Relaxed point defects in MgHgZn2Se4 (I-42m)

Each is one defect in a periodic cell, named by the atoms that it adds and removes. Nearby atoms may have rearranged, and its site needn't be the most stable one. Unless it was free, the lattice is the bulk crystal's, which may come from another functional.

One interstitial N atom (Hg6Mg6NSe24Zn12, atomic moments summing to 0.7 μB), loosely relaxed in r2SCAN+rVV10:
49
Lattice="2.8943 -8.683 -5.9226 2.8943 8.683 -5.9226 8.683 -2.8943 5.9226" pbc="T T T"
Zn 5.815 -2.866 -8.893
Zn 5.678 2.873 -8.935
Zn 8.912 -0.113 -8.68
Se 4.288 -4.267 -7.516
Se 7.277 -1.46 -7.478
Se 4.247 1.512 -7.463
Hg 6.065 -5.565 -6.104
Mg 2.888 -2.879 -5.895
Mg 8.706 -2.848 -5.895
Hg 5.76 0.058 -5.866
Se 4.976 -7.675 -4.663
N 3.287 -6.996 -4.446
Se 13.096 -4.252 -4.295
Se 7.308 -4.23 -4.265
Se 4.262 -1.461 -4.298
Se 10.118 -1.484 -4.293
Se 7.33 1.515 -4.33
Se 4.318 4.324 -4.322
Zn 8.696 -0.002 -2.955
Zn 5.838 2.919 -2.994
Zn 8.701 -5.781 -2.943
Zn 5.729 -2.867 -2.93
Zn 11.588 -2.902 -2.911
Zn 2.823 0.008 -2.927
Zn 11.514 2.961 -2.929
Se 10.096 -10.111 -1.658
Se 4.322 -4.417 -1.654
Se 4.45 1.389 -1.67
Se 10.172 -4.382 -1.57
Se 7.188 -1.401 -1.601
Se 1.263 -1.306 -1.57
Se 10.148 1.422 -1.582
Se 7.178 4.418 -1.586
Se 7.255 -7.152 -1.519
Hg 2.811 -2.83 -0.097
Mg 5.757 -5.745 -0.038
Hg 8.686 -2.863 0.018
Mg 5.808 0.008 -0.001
Mg 11.554 0.049 0.03
Hg 8.7 2.958 0.022
Mg 11.459 -11.325 0.082
Hg 8.761 -8.638 0.099
Se 7.169 -4.378 1.564
Se 4.43 -1.464 1.557
Se 10.161 -1.365 1.615
Se 7.182 1.439 1.589
Se 10.131 -7.062 1.655
Zn 5.797 -2.924 2.937
Zn 8.66 0.028 2.957

One interstitial N atom (Hg6Mg6NSe24Zn12, charge +2, atomic moments summing to 0.7 μB), relaxed in r2SCAN+rVV10:
49
Lattice="2.8943 -8.683 -5.9226 2.8943 8.683 -5.9226 8.683 -2.8943 5.9226" pbc="T T T"
Zn 5.761 -2.861 -8.989
Zn 5.661 2.851 -8.967
Zn 9.047 -0.723 -8.577
Se 4.162 -4.187 -7.626
Se 4.245 1.459 -7.55
Se 7.177 -1.563 -7.434
Hg 6.097 -5.284 -6.418
Hg 5.672 5.698 -6.024
Mg 8.702 -2.907 -5.883
Mg 8.61 2.902 -5.949
Hg 11.644 -0.133 -5.815
Hg 5.709 0.108 -5.844
Mg 2.947 -8.428 -5.722
N 3.776 -7.113 -4.26
Se 7.262 -4.273 -4.295
Se 13.089 -4.199 -4.34
Se 4.237 -1.474 -4.317
Se 10.033 -1.482 -4.283
Se 7.289 1.501 -4.307
Se 4.28 4.271 -4.307
Se 5.477 -7.154 -4.113
Zn 8.709 -5.82 -3.002
Zn 5.696 -2.868 -2.952
Zn 5.821 2.906 -2.965
Zn 11.522 -2.943 -2.948
Zn 2.82 -0.016 -2.944
Zn 8.66 0.024 -2.914
Zn 11.574 2.937 -2.868
Zn 8.786 5.64 -2.949
Se 7.047 -7.273 -1.73
Se 4.313 -4.453 -1.685
Se 10.18 -10.168 -1.597
Se 10.078 -4.386 -1.603
Se 7.144 -1.411 -1.625
Se 4.382 1.384 -1.611
Se 10.179 1.4 -1.575
Se 7.19 4.392 -1.573
Se 1.334 -1.289 -1.475
Mg 11.508 -5.728 0.006
Hg 8.616 -2.846 0.019
Mg 5.802 -0.009 -0.001
Mg 11.566 -0.02 0.003
Hg 8.747 2.932 0.005
Se 4.513 -1.631 1.505
Se 10.113 -7.141 1.594
Se 7.226 -4.477 1.56
Se 10.158 -1.411 1.598
Se 7.187 1.412 1.559
Zn 8.643 -0.026 2.899
